Relaxed structures from a DFT study of B on Si's site next to a vacancy of Si in Si (Fd-3m)

They can include metastable forms and reference structures, such as a clean host or a free molecule. Learned potentials proposed many of the starting structures, and made any amorphous part.

A periodic cell (BSi254, charge -1, net moment 2 μB), relaxed in DD-r2SCAN (8.5% exact exchange):
255
Lattice="-10.8755 10.8755 10.8755 10.8755 -10.8755 10.8755 10.8755 10.8755 -10.8755" pbc="T T T"
Si 9.539 9.519 -9.512
Si 8.169 10.876 -8.156
Si 10.933 8.215 -8.137
Si 9.546 6.824 -6.811
Si 6.804 9.517 -6.799
Si 5.438 5.427 -5.424
Si 10.878 5.45 -5.441
Si 8.168 8.158 -5.442
Si 5.439 10.873 -5.439
Si 4.079 4.06 -4.056
Si 9.518 4.085 -4.081
Si 14.954 4.1 -4.096
Si 6.803 6.797 -4.08
Si 12.248 6.824 -4.109
Si 4.078 9.514 -4.078
Si 9.533 9.526 -4.096
Si 6.797 12.234 -4.079
Si 4.077 14.963 -4.068
Si 5.424 2.686 -2.679
Si 10.869 2.72 -2.716
Si 16.313 2.732 -2.729
Si 2.714 5.423 -2.704
Si 8.152 5.432 -2.715
Si 13.589 5.452 -2.733
Si 5.438 8.153 -2.718
Si 10.879 8.158 -2.731
Si 8.163 10.873 -2.726
Si 5.436 13.592 -2.719
Si 2.717 16.328 -2.704
Si 9.506 1.361 -1.353
Si 14.956 1.366 -1.365
Si 6.79 4.07 -1.353
Si 12.233 4.085 -1.367
Si 4.078 6.791 -1.357
Si 9.517 6.797 -1.366
Si 6.799 9.516 -1.362
Si 4.075 12.235 -1.358
Si 1.357 14.963 -1.353
Si 6.798 14.95 -1.36
Si 4.071 1.308 -1.303
Si 1.372 4.048 -1.332
Si 10.871 0 0.002
Si 16.316 0.003 -0.002
Si 8.116 2.686 0.013
Si 13.592 2.723 -0.004
Si 0.003 5.425 0.002
Si 5.429 5.426 0.008
Si 10.861 5.427 0
Si 2.714 8.153 -0.002
Si 8.155 8.152 -0.001
Si 13.59 8.154 -0.003
Si 5.437 10.874 0
Si 10.876 10.873 -0.002
Si 2.718 13.598 0.002
Si 8.156 13.592 0.001
Si 0.032 16.353 0.013
Si 0.058 0.02 0.059
Si 2.698 2.66 0.059
Si 9.51 -1.358 1.361
Si 14.956 -1.359 1.361
Si 6.74 1.308 1.365
Si 12.233 1.362 1.359
Si 17.679 1.357 1.361
Si -1.343 4.06 1.37
Si 4.074 4.055 1.363
Si 9.493 4.06 1.358
Si 14.954 4.078 1.358
Si 1.361 6.79 1.361
Si 6.794 6.791 1.359
Si 12.227 6.791 1.357
Si 4.076 9.513 1.361
Si 9.515 9.514 1.359
Si 1.356 12.236 1.359
Si 6.795 12.235 1.362
Si -1.342 14.976 1.358
Si 4.076 14.959 1.361
Si 1.41 17.729 1.365
Si 1.46 1.258 1.503
Si 10.871 -2.718 2.72
Si 16.316 -2.721 2.723
Si 8.145 0 2.719
Si 13.593 0.002 2.721
Si 0.032 2.686 2.713
Si 5.378 2.66 2.739
Si 10.869 2.718 2.72
Si 16.315 2.717 2.717
Si -2.713 5.43 2.717
Si 2.717 5.424 2.72
Si 8.141 5.423 2.724
Si 13.591 5.437 2.718
Si 0 8.154 2.717
Si 5.439 8.153 2.723
Si 10.871 8.152 2.721
Si -2.719 10.877 2.718
Si 2.716 10.876 2.721
Si 8.156 10.874 2.721
Si -0.001 13.6 2.72
Si 5.436 13.597 2.72
Si -2.705 16.328 2.723
Si 2.718 16.323 2.719
Si 4.072 -4.022 4.027
Si 6.74 -1.354 4.028
Si 1.459 -1.217 3.978
Si 3.934 1.259 3.978
Si 9.506 -4.072 4.08
Si 14.956 -4.084 4.086
Si 12.233 -1.36 4.081
Si -1.351 1.364 4.083
Si 9.508 1.358 4.077
Si 14.954 1.362 4.082
Si 6.769 4.048 4.065
Si -4.078 4.078 4.078
Si 1.354 4.069 4.083
Si 12.231 4.08 4.08
Si -1.36 6.796 4.078
Si 4.076 6.79 4.076
Si 9.508 6.789 4.079
Si 14.95 6.798 4.078
Si 1.355 9.515 4.082
Si 6.802 9.513 4.086
Si 12.231 9.515 4.08
Si -1.363 12.238 4.08
Si 4.078 12.236 4.081
Si -4.072 14.961 4.079
Si 1.36 14.96 4.077
Si 5.424 -5.398 5.405
Si 10.869 -5.436 5.44
Si 2.698 -2.661 5.379
Si 8.116 -2.706 5.405
Si 13.592 -2.724 5.442
Si 0.032 -0.006 5.405
Si 5.378 0.02 5.379
Si 10.869 0.001 5.438
Si -2.718 2.717 5.437
Si 2.724 2.686 5.405
Si 8.143 2.715 5.435
Si 13.592 2.724 5.444
Si 0 5.436 5.437
Si 5.435 5.425 5.434
Si 10.873 5.44 5.444
Si 16.312 5.437 5.436
Si -2.719 8.157 5.436
Si 2.72 8.154 5.437
Si -5.44 10.876 5.441
Si -0.006 10.877 5.443
Si 5.441 10.877 5.442
Si -2.722 13.596 5.444
Si 2.717 13.6 5.438
Si 8.166 8.156 5.452
Si 9.518 -6.8 6.804
Si 6.79 -4.072 6.789
Si 12.233 -4.086 6.804
Si 4.074 -1.356 6.774
Si 9.493 -1.361 6.779
Si 6.769 1.345 6.767
Si 1.354 1.364 6.788
Si 12.231 1.361 6.8
Si -1.361 4.078 6.798
Si 4.068 4.06 6.78
Si 9.508 4.075 6.795
Si -4.078 6.796 6.794
Si 1.359 6.796 6.797
Si 6.796 6.79 6.795
Si 12.232 6.803 6.807
Si -6.8 9.517 6.803
Si -1.37 9.516 6.807
Si 4.079 9.515 6.798
Si 9.533 9.514 6.82
Si -4.086 12.237 6.807
Si 1.357 12.238 6.8
Si 6.804 12.235 6.805
Si 5.428 -2.711 8.145
Si 10.861 -2.72 8.146
Si 2.717 0 8.144
Si 8.141 0.004 8.142
Si 5.435 2.715 8.145
Si 2.72 5.43 8.15
Si 10.878 -8.16 8.169
Si 8.152 -5.434 8.151
Si 13.591 -0.001 8.156
Si 0 2.717 8.155
Si 10.873 2.725 8.159
Si -2.719 5.437 8.156
Si 8.162 5.441 8.161
Si -5.435 8.153 8.156
Si 0.001 8.157 8.157
Si 5.441 8.155 8.157
Si 10.908 8.17 8.197
Si -8.158 10.875 8.167
Si -2.735 10.876 8.171
Si 2.719 10.877 8.157
Si 8.171 10.88 8.172
Si 9.546 -9.53 9.544
Si 6.803 -6.8 9.517
Si 4.078 -4.077 9.51
Si 9.517 -4.085 9.517
Si 1.361 -1.359 9.509
Si 6.794 -1.36 9.51
Si 12.227 -1.362 9.511
Si -1.36 1.359 9.515
Si 4.076 1.357 9.509
Si 9.508 1.36 9.509
Si 1.359 4.078 9.515
Si 6.796 4.076 9.509
Si -6.79 6.815 9.534
Si -1.357 6.796 9.515
Si 4.078 6.794 9.513
Si 9.524 6.803 9.523
Si -4.097 9.508 9.534
Si 1.359 9.518 9.518
Si 6.803 9.515 9.518
Si -9.465 9.522 9.573
Si 8.168 -8.161 10.878
Si 5.438 -5.438 10.872
Si 8.155 -2.72 10.872
Si 5.439 0.003 10.873
Si 10.871 0.001 10.871
Si 2.72 2.718 10.873
Si 8.166 2.732 10.875
Si -5.435 5.436 10.872
Si 0.001 5.437 10.877
Si 5.441 5.438 10.874
Si -2.719 8.153 10.872
Si 2.719 8.156 10.876
Si 8.167 8.165 10.884
Si -8.02 8.262 10.981
Si -5.544 10.738 10.981
B -6.497 9.215 11.934
Si 6.799 -4.082 12.235
Si 4.076 -1.359 12.233
Si 9.515 -1.36 12.233
Si 1.355 1.363 12.234
Si 6.802 1.367 12.232
Si -1.37 4.088 12.235
Si 4.079 4.079 12.234
Si -4.097 6.815 12.227
Si 1.359 6.798 12.238
Si 6.803 6.799 12.235
Si -5.544 8.262 13.457
Si 5.437 -2.719 13.593
Si 2.716 0.002 13.595
Si -0.006 2.724 13.596
Si 5.441 2.723 13.596
Si 2.719 5.437 13.597
Si -2.735 5.452 13.595
Si 6.795 -1.357 14.954
Si -1.363 1.361 14.957
Si 4.078 1.362 14.955
Si -4.086 4.088 14.956
Si 1.357 4.08 14.957
Si 2.718 -2.718 16.317
Si -0.001 0.001 16.319
Si -2.722 2.725 16.315
Si 2.717 2.718 16.319
Si 1.36 1.358 17.679

A periodic cell (BSi254, charge -1, net moment 2 μB), relaxed in r2SCAN:
255
Lattice="-10.8885 10.8885 10.8885 10.8885 -10.8885 10.8885 10.8885 10.8885 -10.8885" pbc="T T T"
Si 9.55 9.531 -9.523
Si 8.179 10.889 -8.165
Si 10.948 8.225 -8.146
Si 9.558 6.833 -6.819
Si 6.812 9.528 -6.807
Si 5.444 5.434 -5.431
Si 10.891 5.456 -5.448
Si 8.178 8.168 -5.448
Si 5.446 10.886 -5.445
Si 4.084 4.065 -4.061
Si 9.529 4.09 -4.086
Si 14.972 4.105 -4.101
Si 6.811 6.805 -4.085
Si 12.263 6.833 -4.114
Si 4.083 9.525 -4.082
Si 9.544 9.537 -4.101
Si 6.805 12.249 -4.083
Si 4.082 14.981 -4.073
Si 5.43 2.689 -2.682
Si 10.882 2.724 -2.72
Si 16.333 2.735 -2.732
Si 2.717 5.429 -2.707
Si 8.162 5.438 -2.718
Si 13.605 5.459 -2.737
Si 5.445 8.162 -2.722
Si 10.892 8.168 -2.735
Si 8.172 10.886 -2.729
Si 5.442 13.608 -2.722
Si 2.72 16.347 -2.707
Si 9.517 1.363 -1.355
Si 14.973 1.368 -1.366
Si 6.798 4.074 -1.355
Si 12.248 4.09 -1.368
Si 4.083 6.799 -1.359
Si 9.529 6.805 -1.368
Si 6.807 9.527 -1.364
Si 4.08 12.249 -1.359
Si 1.358 14.981 -1.354
Si 6.806 14.968 -1.362
Si 4.077 1.309 -1.304
Si 1.374 4.052 -1.333
Si 10.884 0 0.002
Si 16.335 0.003 -0.002
Si 8.126 2.689 0.013
Si 13.608 2.726 -0.004
Si 0.003 5.431 0.002
Si 5.435 5.432 0.009
Si 10.874 5.433 -0.001
Si 2.718 8.163 -0.002
Si 8.165 8.162 -0.001
Si 13.606 8.164 -0.003
Si 5.443 10.887 0
Si 10.889 10.886 -0.002
Si 2.721 13.614 0.002
Si 8.166 13.608 0.001
Si 0.032 16.373 0.014
Si 0.059 0.019 0.059
Si 2.701 2.662 0.059
Si 9.521 -1.359 1.363
Si 14.973 -1.36 1.363
Si 6.747 1.309 1.367
Si 12.247 1.363 1.361
Si 17.7 1.358 1.363
Si -1.344 4.065 1.371
Si 4.078 4.059 1.365
Si 9.504 4.065 1.36
Si 14.971 4.083 1.36
Si 1.362 6.798 1.362
Si 6.802 6.799 1.361
Si 12.241 6.799 1.359
Si 4.081 9.525 1.363
Si 9.526 9.525 1.361
Si 6.803 12.249 1.364
Si 1.357 12.251 1.361
Si -1.344 14.994 1.36
Si 4.081 14.977 1.363
Si 1.413 17.751 1.367
Si 1.462 1.259 1.507
Si 10.884 -2.721 2.723
Si 16.335 -2.725 2.726
Si 8.155 0 2.722
Si 13.609 0.002 2.724
Si 0.032 2.689 2.717
Si 5.384 2.662 2.742
Si 10.882 2.722 2.723
Si 16.334 2.721 2.72
Si -2.716 5.437 2.72
Si 2.72 5.431 2.723
Si 8.151 5.429 2.727
Si 13.608 5.444 2.721
Si 0 8.164 2.72
Si 5.446 8.163 2.726
Si 10.884 8.161 2.724
Si -2.723 10.89 2.721
Si 2.719 10.889 2.724
Si 8.166 10.887 2.724
Si -0.001 13.616 2.723
Si 5.442 13.614 2.723
Si -2.708 16.347 2.727
Si 2.721 16.343 2.722
Si 4.077 -4.026 4.031
Si 6.747 -1.356 4.032
Si 1.462 -1.216 3.982
Si 3.937 1.259 3.981
Si 9.517 -4.077 4.085
Si 14.973 -4.089 4.091
Si 12.247 -1.362 4.086
Si -1.353 1.365 4.088
Si 9.52 1.36 4.082
Si 14.972 1.364 4.087
Si -4.083 4.082 4.083
Si 1.356 4.074 4.088
Si 6.777 4.052 4.069
Si 12.245 4.085 4.085
Si -1.361 6.804 4.083
Si 4.081 6.798 4.081
Si 9.52 6.797 4.084
Si 14.968 6.806 4.083
Si 1.357 9.526 4.087
Si 6.81 9.524 4.091
Si 12.246 9.527 4.085
Si -1.364 12.253 4.085
Si 4.083 12.251 4.086
Si -4.077 14.978 4.084
Si 1.362 14.978 4.082
Si 5.43 -5.404 5.411
Si 10.882 -5.442 5.446
Si 2.701 -2.663 5.385
Si 8.126 -2.709 5.411
Si 13.608 -2.727 5.448
Si 0.032 -0.006 5.412
Si 5.384 0.02 5.385
Si 10.882 0.001 5.444
Si -2.722 2.721 5.443
Si 2.727 2.689 5.411
Si 8.153 2.718 5.441
Si 0 5.442 5.443
Si 5.441 5.431 5.44
Si 16.331 5.444 5.443
Si -2.723 8.167 5.442
Si 2.723 8.164 5.443
Si -5.446 10.889 5.448
Si 5.448 10.89 5.449
Si 2.72 13.616 5.444
Si 13.608 2.727 5.45
Si 10.886 5.446 5.45
Si 8.176 8.165 5.458
Si -0.006 10.89 5.45
Si -2.725 13.612 5.45
Si 9.529 -6.808 6.813
Si 6.798 -4.077 6.797
Si 12.248 -4.091 6.812
Si 4.079 -1.358 6.782
Si 9.504 -1.363 6.787
Si 6.777 1.347 6.774
Si 1.356 1.365 6.796
Si 12.245 1.363 6.808
Si -1.362 4.083 6.806
Si 4.072 4.065 6.788
Si 9.519 4.08 6.803
Si -4.083 6.804 6.802
Si 1.36 6.804 6.805
Si 6.804 6.798 6.803
Si 12.247 6.811 6.815
Si -6.808 9.529 6.811
Si -1.372 9.527 6.815
Si 4.084 9.526 6.806
Si 9.545 9.526 6.828
Si -4.09 12.251 6.815
Si 1.358 12.253 6.808
Si 6.812 12.25 6.813
Si 10.891 -8.17 8.179
Si 8.162 -5.441 8.161
Si 5.435 -2.714 8.155
Si 10.874 -2.723 8.156
Si 2.72 0.001 8.153
Si 8.151 0.004 8.152
Si 13.608 -0.001 8.166
Si 0 2.721 8.165
Si 5.441 2.718 8.154
Si 10.886 2.728 8.169
Si -2.723 5.444 8.166
Si 2.723 5.437 8.16
Si 8.171 5.448 8.17
Si -5.442 8.163 8.166
Si 0.001 8.167 8.166
Si 5.447 8.165 8.167
Si 10.921 8.179 8.207
Si -8.167 10.888 8.177
Si -2.738 10.889 8.181
Si 2.722 10.89 8.166
Si 8.18 10.892 8.181
Si 6.811 -6.808 9.528
Si 4.083 -4.081 9.521
Si 9.529 -4.09 9.528
Si 1.362 -1.36 9.52
Si 6.802 -1.362 9.521
Si 12.241 -1.364 9.522
Si -1.361 1.361 9.527
Si 4.081 1.359 9.52
Si 9.52 1.362 9.52
Si 1.36 4.082 9.526
Si 6.804 4.081 9.521
Si -6.799 6.823 9.545
Si -1.359 6.804 9.527
Si 4.083 6.802 9.525
Si 9.535 6.811 9.534
Si -4.102 9.52 9.546
Si 1.36 9.53 9.529
Si 6.811 9.526 9.53
Si 9.558 -9.542 9.555
Si -9.476 9.532 9.585
Si 8.178 -8.171 10.891
Si 5.445 -5.444 10.885
Si 8.165 -2.724 10.885
Si 5.446 0.003 10.885
Si 10.884 0.001 10.884
Si 2.723 2.721 10.886
Si 8.176 2.735 10.888
Si -5.442 5.443 10.885
Si 0.001 5.444 10.89
Si 5.447 5.444 10.887
Si -2.722 8.163 10.886
Si 2.723 8.166 10.889
Si 8.177 8.174 10.897
Si -8.027 8.273 10.996
Si -5.552 10.749 10.996
B -6.505 9.226 11.949
Si 6.807 -4.086 12.249
Si 4.081 -1.36 12.247
Si 9.526 -1.362 12.248
Si 1.357 1.364 12.248
Si 6.81 1.368 12.247
Si -1.372 4.093 12.25
Si 4.084 4.083 12.249
Si -4.102 6.823 12.242
Si 6.811 6.807 12.249
Si 1.36 6.806 12.252
Si -5.552 8.273 13.471
Si 5.443 -2.722 13.609
Si 2.719 0.002 13.611
Si -0.006 2.727 13.612
Si 5.448 2.726 13.612
Si 2.722 5.444 13.613
Si -2.738 5.459 13.612
Si 6.803 -1.359 14.972
Si -1.364 1.363 14.975
Si 4.083 1.363 14.973
Si -4.09 4.092 14.974
Si 1.358 4.085 14.975
Si 2.721 -2.721 16.336
Si -0.001 0.001 16.338
Si -2.725 2.728 16.335
Si 2.72 2.722 16.338
Si 1.361 1.36 17.7
